Relaxed surfaces of Nb3Al2C (P4132)

Miller indices refer to the conventional cell with roughly a = 7.1 Å. A slab's termination, or an adsorbate's site, needn't be the most stable one. Unless it was free, the lattice is the bulk crystal's, which may come from another functional.

A (110) slab (16 Al, 8 C and 24 Nb atoms), relaxed in RPBE:
48
Lattice="7.1464 0 0 0 10.1065 0 0 0 24.0705" pbc="T T F"
Al 4.011 2.449 7.555
Al 4.922 5.131 7.555
Nb 5.565 7.911 7.601
Nb 3.368 9.775 7.601
Al 5.963 0.634 8.101
Al 2.97 6.946 8.101
C 0.893 3.79 8.573
Nb 1.5 1.679 8.763
Nb 0.286 5.901 8.763
Nb 0.893 8.843 9.055
Nb 6.162 3.302 9.405
Nb 2.771 4.278 9.405
C 6.232 7.616 9.549
C 2.701 10.07 9.549
Nb 4.466 8.843 10.047
Nb 3.853 1.692 10.386
Nb 5.08 5.887 10.386
Al 6.616 0.718 10.723
Al 2.317 6.862 10.723
C 4.466 3.79 10.766
Al 1.281 2.525 11.473
Al 0.505 5.055 11.473
Nb 6.838 7.977 11.639
Nb 2.095 9.71 11.639
Nb 5.668 2.924 12.432
Nb 3.265 4.656 12.432
Al 4.855 0.002 12.597
Al 4.078 7.578 12.597
Al 3.043 1.809 13.347
Al 5.89 5.771 13.347
C 0.893 8.843 13.304
Nb 0.279 0.834 13.684
Nb 1.507 6.746 13.684
Nb 0.893 3.79 14.024
C 6.274 2.563 14.521
C 2.659 5.017 14.521
Nb 6.345 8.355 14.665
Nb 2.588 9.331 14.665
Nb 4.466 3.79 15.016
Nb 5.073 0.848 15.307
Nb 3.86 6.732 15.307
C 4.466 8.843 15.498
Al 2.39 1.893 15.969
Al 6.543 5.687 15.969
Al 0.437 0.078 16.515
Nb 6.941 2.858 16.469
Nb 1.992 4.722 16.469
Al 1.349 7.502 16.515

A (110) slab with N added as an adsorbate (16 Al, 8 C, 1 N and 24 Nb atoms), relaxed in RPBE with the first 28 atoms held:
49
Lattice="7.1464 0 0 0 10.1065 0 0 0 24.0705" pbc="T T F"
Al 4.011 2.449 6.305
Al 4.922 5.131 6.305
Nb 5.565 7.911 6.351
Nb 3.368 9.775 6.351
Al 5.963 0.634 6.851
Al 2.97 6.946 6.851
C 0.893 3.79 7.323
Nb 1.5 1.679 7.513
Nb 0.286 5.901 7.513
Nb 0.893 8.843 7.805
Nb 6.162 3.302 8.155
Nb 2.771 4.278 8.155
C 6.232 7.616 8.299
C 2.701 10.07 8.299
Nb 4.466 8.843 8.797
Nb 3.853 1.692 9.136
Nb 5.08 5.887 9.136
Al 6.616 0.718 9.473
C 4.466 3.79 9.516
Al 2.317 6.862 9.473
Al 1.281 2.525 10.223
Al 0.505 5.055 10.223
Nb 6.838 7.977 10.389
Nb 2.095 9.71 10.389
Nb 5.668 2.924 11.182
Nb 3.265 4.656 11.182
Al 4.855 0.002 11.347
Al 4.078 7.578 11.347
C 0.886 8.851 12.045
Al 3.04 1.812 12.083
Al 5.894 5.764 12.094
Nb 0.284 0.845 12.424
Nb 1.51 6.758 12.442
Nb 0.885 3.796 12.775
C 6.246 2.51 13.3
C 2.652 5.012 13.267
Nb 6.323 8.354 13.379
Nb 2.539 9.347 13.436
Nb 4.474 3.798 13.745
Nb 3.859 6.726 14.051
C 4.44 8.826 14.204
Nb 5.106 0.813 14.264
Al 2.382 1.924 14.666
Al 6.557 5.678 14.706
Nb 6.945 2.855 15.242
Nb 2.059 4.777 15.244
Al 1.331 7.493 15.282
Al 0.486 10.099 15.282
N 6.179 1.094 15.914

A (110) slab with N added as an adsorbate (16 Al, 8 C, 1 N and 24 Nb atoms), relaxed in RPBE with the first 28 atoms held:
49
Lattice="7.1464 0 0 0 10.1065 0 0 0 24.0705" pbc="T T F"
Al 4.011 2.449 6.305
Al 4.922 5.131 6.305
Nb 5.565 7.911 6.351
Nb 3.368 9.775 6.351
Al 5.963 0.634 6.851
Al 2.97 6.946 6.851
C 0.893 3.79 7.323
Nb 1.5 1.679 7.513
Nb 0.286 5.901 7.513
Nb 0.893 8.843 7.805
Nb 6.162 3.302 8.155
Nb 2.771 4.278 8.155
C 6.232 7.616 8.299
C 2.701 10.07 8.299
Nb 4.466 8.843 8.797
Nb 3.853 1.692 9.136
Nb 5.08 5.887 9.136
Al 6.616 0.718 9.473
C 4.466 3.79 9.516
Al 2.317 6.862 9.473
Al 1.281 2.525 10.223
Al 0.505 5.055 10.223
Nb 6.838 7.977 10.389
Nb 2.095 9.71 10.389
Nb 5.668 2.924 11.182
Nb 3.265 4.656 11.182
Al 4.855 0.002 11.347
Al 4.078 7.578 11.347
C 0.893 8.843 12.043
Al 3.037 1.821 12.08
Al 5.896 5.759 12.08
Nb 0.267 0.841 12.427
Nb 1.52 6.739 12.427
Nb 0.893 3.79 12.927
C 6.244 2.527 13.296
C 2.689 5.053 13.296
Nb 6.352 8.355 13.398
Nb 2.581 9.331 13.398
Nb 4.466 3.79 13.752
Nb 5.028 0.834 14.041
Nb 3.905 6.746 14.041
C 4.466 8.843 14.224
Al 2.403 1.853 14.669
Al 6.53 5.727 14.669
Al 0.421 0.044 15.237
Al 1.365 7.536 15.237
Nb 6.969 2.784 15.367
Nb 1.964 4.796 15.367
N 0.893 3.79 16.6

A (110) slab with O added as an adsorbate (16 Al, 8 C, 24 Nb and 1 O atoms), relaxed in RPBE with the first 24 atoms held:
49
Lattice="7.1464 0 0 0 10.1065 0 0 0 24.0705" pbc="T T F"
Al 4.011 2.449 6.305
Al 4.922 5.131 6.305
Nb 5.565 7.911 6.351
Nb 3.368 9.775 6.351
Al 5.963 0.634 6.851
Al 2.97 6.946 6.851
C 0.893 3.79 7.323
Nb 1.5 1.679 7.513
Nb 0.286 5.901 7.513
Nb 0.893 8.843 7.805
Nb 6.162 3.302 8.155
Nb 2.771 4.278 8.155
C 6.232 7.616 8.299
C 2.701 10.07 8.299
Nb 4.466 8.843 8.797
Nb 3.853 1.692 9.136
Nb 5.08 5.887 9.136
Al 6.616 0.718 9.473
C 4.466 3.79 9.516
Al 2.317 6.862 9.473
Al 1.281 2.525 10.223
Al 0.505 5.055 10.223
Nb 6.838 7.977 10.389
Nb 2.095 9.71 10.389
Nb 5.664 2.924 11.192
Nb 3.27 4.656 11.191
Al 4.855 0.004 11.342
Al 4.078 7.576 11.342
C 0.893 8.843 12.044
Al 3.045 1.82 12.07
Al 5.889 5.76 12.071
Nb 0.268 0.835 12.422
Nb 1.519 6.745 12.422
Nb 0.895 3.79 12.887
C 6.259 2.541 13.303
C 2.678 5.04 13.301
Nb 6.342 8.363 13.391
Nb 2.592 9.325 13.39
Nb 4.467 3.79 13.79
Nb 5.035 0.842 14.045
Nb 3.9 6.74 14.046
C 4.467 8.844 14.251
Al 2.391 1.825 14.628
Al 6.543 5.754 14.629
Al 0.424 0.052 15.244
Al 1.364 7.531 15.244
Nb 6.981 2.793 15.319
Nb 1.953 4.791 15.318
O 0.901 3.787 16.648

A (110) slab with O added as an adsorbate (16 Al, 8 C, 24 Nb and 1 O atoms), relaxed in RPBE with the first 24 atoms held:
49
Lattice="7.1464 0 0 0 10.1065 0 0 0 24.0705" pbc="T T F"
Al 4.011 2.449 6.305
Al 4.922 5.131 6.305
Nb 5.565 7.911 6.351
Nb 3.368 9.775 6.351
Al 5.963 0.634 6.851
Al 2.97 6.946 6.851
C 0.893 3.79 7.323
Nb 1.5 1.679 7.513
Nb 0.286 5.901 7.513
Nb 0.893 8.843 7.805
Nb 6.162 3.302 8.155
Nb 2.771 4.278 8.155
C 6.232 7.616 8.299
C 2.701 10.07 8.299
Nb 4.466 8.843 8.797
Nb 3.853 1.692 9.136
Nb 5.08 5.887 9.136
Al 6.616 0.718 9.473
C 4.466 3.79 9.516
Al 2.317 6.862 9.473
Al 1.281 2.525 10.223
Al 0.505 5.055 10.223
Nb 6.838 7.977 10.389
Nb 2.095 9.71 10.389
Nb 5.673 2.923 11.174
Nb 3.26 4.652 11.181
Al 4.075 7.584 11.344
Al 4.864 0.005 11.357
Al 3.049 1.801 12.093
Al 5.886 5.765 12.091
C 0.893 8.853 12.056
Nb 0.288 0.848 12.447
Nb 1.501 6.754 12.444
Nb 0.891 3.795 12.773
C 6.249 2.546 13.275
C 2.652 5.021 13.272
Nb 6.32 8.347 13.375
Nb 2.59 9.344 13.426
Nb 4.462 3.793 13.749
Nb 3.865 6.732 14.045
Nb 5.096 0.817 14.172
C 4.469 8.837 14.28
Al 2.376 1.919 14.671
Al 6.55 5.67 14.707
Nb 6.924 2.846 15.218
Nb 2.012 4.747 15.234
Al 0.479 10.093 15.244
Al 1.341 7.483 15.28
O 6.247 0.998 15.979
